Relaxed structures: F-43m BeTe(110) on Cmc21 HfGeTe4(010)

6 cells of BeTe(110) on 3 of HfGeTe4(010), with [1-10] along [10-1]; the film is strained by −0.3% and −2.2% in the plane and +0.7% along its normal. The learned potential PET-MAD placed the film on the substrate, for up to three pairs of terminations. DFT then relaxed up to 6 Å on each side of the interface, with the rest of the substrate held and the rest of the film rigid, and the same atoms of each slab alone.

The interface (60 Be, 18 Ge, 18 Hf and 132 Te atoms), relaxed in r2SCAN+rVV10:
228
Lattice="3.9803 11.0356 0 -11.9408 0 0 0 0 60.48" pbc="T T F"
Te -7.958 10.693 7.752
Te -3.978 10.693 7.752
Te 0.003 10.693 7.752
Te -7.959 2.099 8.998
Te -3.979 2.099 8.998
Te 0.002 2.099 8.998
Te -5.976 8.017 9.34
Te -1.996 8.017 9.34
Te 1.984 8.017 9.34
Hf -9.952 0.031 9.879
Hf -5.972 0.031 9.879
Hf -1.992 0.031 9.879
Te -9.951 4.679 11.005
Te -5.971 4.679 11.005
Te -1.991 4.679 11.005
Ge -7.963 7.636 11.104
Ge -3.983 7.636 11.104
Ge -0.003 7.636 11.104
Ge -9.952 2.111 11.782
Ge -5.972 2.111 11.782
Ge -1.992 2.111 11.782
Te -7.961 10.209 11.887
Te -3.981 10.209 11.887
Te -0.001 10.209 11.887
Hf -7.961 5.528 13.006
Hf -3.98 5.528 13.006
Hf 0 5.528 13.006
Te -7.961 2.525 13.53
Te -3.98 2.525 13.53
Te 0 2.525 13.53
Te -5.97 7.589 13.838
Te -1.99 7.589 13.838
Te 1.99 7.589 13.838
Te -9.951 5.193 15.172
Te -5.97 5.193 15.172
Te -1.99 5.193 15.172
Te -5.97 10.711 15.789
Te -1.99 10.711 15.789
Te 1.99 10.711 15.789
Te -9.951 2.071 17.123
Te -5.97 2.071 17.123
Te -1.99 2.071 17.123
Te -7.961 8.043 17.431
Te -3.98 8.043 17.431
Te 0 8.043 17.431
Hf -7.961 0.01 17.955
Hf -3.98 0.01 17.955
Hf 0 0.01 17.955
Te -7.961 4.68 19.104
Te -3.98 4.68 19.104
Te 0 4.68 19.104
Ge -5.97 7.607 19.178
Ge -1.99 7.607 19.178
Ge 1.99 7.607 19.178
Ge -7.961 2.09 19.881
Ge -3.98 2.09 19.881
Ge 0 2.09 19.881
Te -5.97 10.198 19.955
Te -1.99 10.198 19.955
Te 1.99 10.198 19.955
Hf -5.97 5.528 21.104
Hf -1.99 5.528 21.104
Hf 1.99 5.528 21.104
Te -9.951 2.525 21.627
Te -5.97 2.525 21.627
Te -1.99 2.525 21.627
Te -7.961 7.589 21.935
Te -3.98 7.589 21.935
Te 0 7.589 21.935
Te -7.961 5.193 23.269
Te -3.98 5.193 23.269
Te 0 5.193 23.269
Te -7.961 10.711 23.887
Te -3.98 10.711 23.887
Te 0 10.711 23.887
Te -7.961 2.071 25.221
Te -3.98 2.071 25.221
Te 0 2.071 25.221
Te -5.97 8.043 25.529
Te -1.99 8.043 25.529
Te 1.99 8.043 25.529
Hf -9.951 0.009 26.053
Hf -5.972 0.009 26.05
Hf -1.99 0.007 26.05
Te -1.976 4.662 27.135
Te -9.94 4.672 27.18
Te -5.987 4.671 27.162
Ge -7.963 7.62 27.274
Ge -3.978 7.632 27.263
Ge 0 7.627 27.272
Ge -9.948 2.092 27.984
Ge -5.98 2.094 27.974
Ge -1.99 2.092 27.968
Te -7.958 10.203 28.055
Te -3.977 10.205 28.053
Te 0.003 10.206 28.054
Hf -3.972 5.54 29.113
Hf -7.965 5.54 29.182
Hf -0.005 5.538 29.151
Te -7.959 2.51 29.744
Te -3.984 2.504 29.717
Te -0.005 2.505 29.729
Te -5.962 7.607 30.022
Te -1.986 7.591 30.047
Te 1.982 7.596 30.074
Te -2.018 5.114 31.212
Te -9.979 5.153 31.303
Te -5.913 5.173 31.258
Te -8.953 1.081 34.338
Te -6.3 8.425 34.341
Te 0.355 10.28 34.333
Te -2.293 2.92 34.365
Te -0.961 6.629 34.433
Te -7.649 4.749 34.496
Be -1.887 0.688 34.988
Be -7.219 2.512 35.031
Be -0.564 4.389 35.017
Be -5.873 6.212 35.003
Be 0.787 8.078 35.02
Be -4.563 9.888 34.978
Te -0.203 0.111 36.549
Be -10.135 1.477 36.463
Be -3.503 3.322 36.472
Be -2.181 7.016 36.509
Be -7.469 8.832 36.47
Te -2.868 9.328 36.544
Be -0.839 10.67 36.455
Te -5.504 1.947 36.552
Te 1.106 3.788 36.576
Be -8.844 5.159 36.555
Te -4.18 5.638 36.553
Te 2.457 7.483 36.576
Te -8.848 1.047 38.526
Te -2.22 2.879 38.532
Te -0.886 6.564 38.546
Te -6.187 8.402 38.531
Te 0.438 10.241 38.527
Be -1.53 0.564 38.558
Be -6.834 2.402 38.562
Be -0.218 4.243 38.573
Te -7.515 4.719 38.558
Be -5.509 6.086 38.562
Be 1.121 7.931 38.57
Be -4.181 9.77 38.56
Te -0.215 0.123 40.552
Be -10.151 1.486 40.553
Te -5.522 1.962 40.552
Be -3.517 3.325 40.553
Te 1.112 3.801 40.552
Be -8.824 5.164 40.553
Te -4.195 5.641 40.552
Be -2.19 7.004 40.553
Te 2.439 7.48 40.552
Be -7.498 8.843 40.553
Te -2.868 9.319 40.552
Be -0.864 10.682 40.553
Be -1.527 0.566 42.562
Te -8.839 1.042 42.561
Be -6.834 2.405 42.562
Te -2.205 2.882 42.561
Be -0.2 4.245 42.562
Te -7.512 4.721 42.561
Be -5.507 6.084 42.562
Te -0.878 6.56 42.561
Be 1.126 7.923 42.562
Te -6.185 8.4 42.561
Be -4.181 9.763 42.562
Te 0.449 10.239 42.561
Te -0.215 0.123 44.57
Be -10.151 1.486 44.571
Te -5.522 1.962 44.57
Be -3.517 3.325 44.571
Te 1.112 3.801 44.57
Be -8.824 5.164 44.571
Te -4.195 5.641 44.57
Be -2.19 7.004 44.571
Te 2.439 7.48 44.57
Be -7.498 8.843 44.571
Te -2.868 9.319 44.57
Be -0.864 10.682 44.571
Be -1.527 0.566 46.58
Te -8.839 1.042 46.579
Be -6.834 2.405 46.58
Te -2.205 2.882 46.579
Be -0.2 4.245 46.58
Te -7.512 4.721 46.579
Be -5.507 6.084 46.58
Te -0.878 6.56 46.579
Be 1.126 7.923 46.58
Te -6.185 8.4 46.579
Be -4.181 9.763 46.58
Te 0.449 10.239 46.579
Te -0.226 0.127 48.588
Be -10.164 1.492 48.558
Te -5.533 1.966 48.588
Be -3.53 3.331 48.558
Te 1.1 3.805 48.588
Be -8.837 5.17 48.558
Te -4.207 5.644 48.588
Be -2.203 7.009 48.558
Te 2.427 7.484 48.588
Be -7.51 8.849 48.558
Te -2.88 9.323 48.588
Be -0.876 10.688 48.558
Be -1.517 0.568 50.648
Te -8.838 1.046 50.556
Be -6.824 2.407 50.648
Te -2.205 2.885 50.556
Be -0.19 4.246 50.648
Te -7.512 4.725 50.556
Be -5.497 6.086 50.648
Te -0.878 6.564 50.556
Be 1.137 7.925 50.648
Te -6.185 8.403 50.556
Be -4.17 9.764 50.648
Te 0.449 10.242 50.556
Be -10.547 1.631 52.094
Be -3.913 3.471 52.094
Be -9.22 5.31 52.094
Be -2.587 7.149 52.094
Be -7.894 8.989 52.094
Be -1.26 10.828 52.094
Te -0.329 0.171 52.748
Te -5.636 2.01 52.748
Te 0.997 3.85 52.748
Te -4.31 5.689 52.748
Te 2.324 7.528 52.748
Te -2.983 9.367 52.748

The strained slab of F-43m BeTe(110) alone (60 Be and 60 Te atoms), relaxed in r2SCAN+rVV10:
120
Lattice="3.9803 11.0356 0 -11.9408 0 0 0 0 32" pbc="T T F"
Te -8.95 1.087 6.82
Te -2.316 2.927 6.82
Te -7.623 4.765 6.816
Te -0.99 6.606 6.819
Te -6.297 8.443 6.818
Te 0.337 10.284 6.819
Be -1.919 0.708 7.474
Be -7.226 2.546 7.473
Be -0.593 4.388 7.474
Be -5.898 6.225 7.473
Be 0.735 8.066 7.473
Be -4.573 9.904 7.473
Be -10.138 1.486 8.919
Be -3.504 3.325 8.919
Be -8.811 5.164 8.917
Be -2.176 7.003 8.92
Be -7.484 8.842 8.918
Be -0.851 10.681 8.919
Te -0.21 0.124 9.009
Te -5.518 1.963 9.009
Te 1.116 3.803 9.01
Te -4.191 5.643 9.008
Te 2.443 7.482 9.009
Te -2.865 9.32 9.009
Be -1.532 0.569 11.009
Te -8.843 1.044 10.977
Be -6.839 2.408 11.009
Te -2.21 2.883 10.977
Be -0.205 4.247 11.009
Te -7.517 4.723 10.976
Be -5.512 6.087 11.008
Te -0.881 6.561 10.979
Be 1.122 7.926 11.009
Te -6.19 8.401 10.977
Be -4.186 9.765 11.009
Te 0.444 10.24 10.978
Te -0.209 0.12 12.988
Be -10.145 1.483 12.989
Te -5.516 1.959 12.988
Be -3.511 3.322 12.989
Te 1.118 3.799 12.988
Be -8.818 5.162 12.989
Te -4.189 5.638 12.988
Be -2.185 7.001 12.989
Te 2.445 7.477 12.988
Be -7.492 8.84 12.989
Te -2.862 9.316 12.988
Be -0.858 10.679 12.989
Be -1.521 0.563 14.998
Te -8.833 1.04 14.997
Be -6.828 2.403 14.998
Te -2.199 2.879 14.997
Be -0.194 4.242 14.998
Te -7.506 4.718 14.997
Be -5.501 6.081 14.998
Te -0.872 6.557 14.997
Be 1.132 7.92 14.998
Te -6.179 8.397 14.997
Be -4.175 9.76 14.998
Te 0.455 10.236 14.997
Te -0.209 0.12 17.006
Be -10.145 1.483 17.006
Te -5.516 1.959 17.006
Be -3.511 3.322 17.006
Te 1.118 3.799 17.006
Be -8.818 5.162 17.006
Te -4.189 5.638 17.006
Be -2.185 7.001 17.006
Te 2.445 7.477 17.006
Be -7.492 8.84 17.006
Te -2.862 9.316 17.006
Be -0.858 10.679 17.006
Be -1.521 0.563 19.015
Te -8.833 1.04 19.014
Be -6.828 2.403 19.015
Te -2.199 2.879 19.014
Be -0.194 4.242 19.015
Te -7.506 4.718 19.014
Be -5.501 6.081 19.015
Te -0.872 6.557 19.014
Be 1.132 7.92 19.015
Te -6.179 8.397 19.014
Be -4.175 9.76 19.015
Te 0.455 10.236 19.014
Te -0.221 0.124 21.023
Be -10.158 1.489 20.993
Te -5.527 1.963 21.023
Be -3.524 3.328 20.993
Te 1.106 3.802 21.023
Be -8.831 5.167 20.993
Te -4.201 5.642 21.023
Be -2.197 7.006 20.993
Te 2.433 7.481 21.023
Be -7.504 8.846 20.993
Te -2.874 9.32 21.023
Be -0.871 10.685 20.993
Te -8.833 1.043 22.992
Te -2.199 2.882 22.992
Te -7.506 4.722 22.992
Te -0.872 6.561 22.992
Te -6.179 8.4 22.992
Te 0.455 10.24 22.992
Be -1.511 0.565 23.084
Be -6.818 2.404 23.084
Be -0.184 4.243 23.084
Be -5.491 6.083 23.084
Be 1.143 7.922 23.084
Be -4.165 9.761 23.084
Be -10.541 1.629 24.529
Be -3.907 3.468 24.529
Be -9.214 5.307 24.529
Be -2.581 7.146 24.529
Be -7.888 8.986 24.529
Be -1.254 10.825 24.529
Te -0.324 0.168 25.184
Te -5.631 2.007 25.184
Te 1.003 3.847 25.184
Te -4.304 5.686 25.184
Te 2.33 7.525 25.184
Te -2.977 9.364 25.184
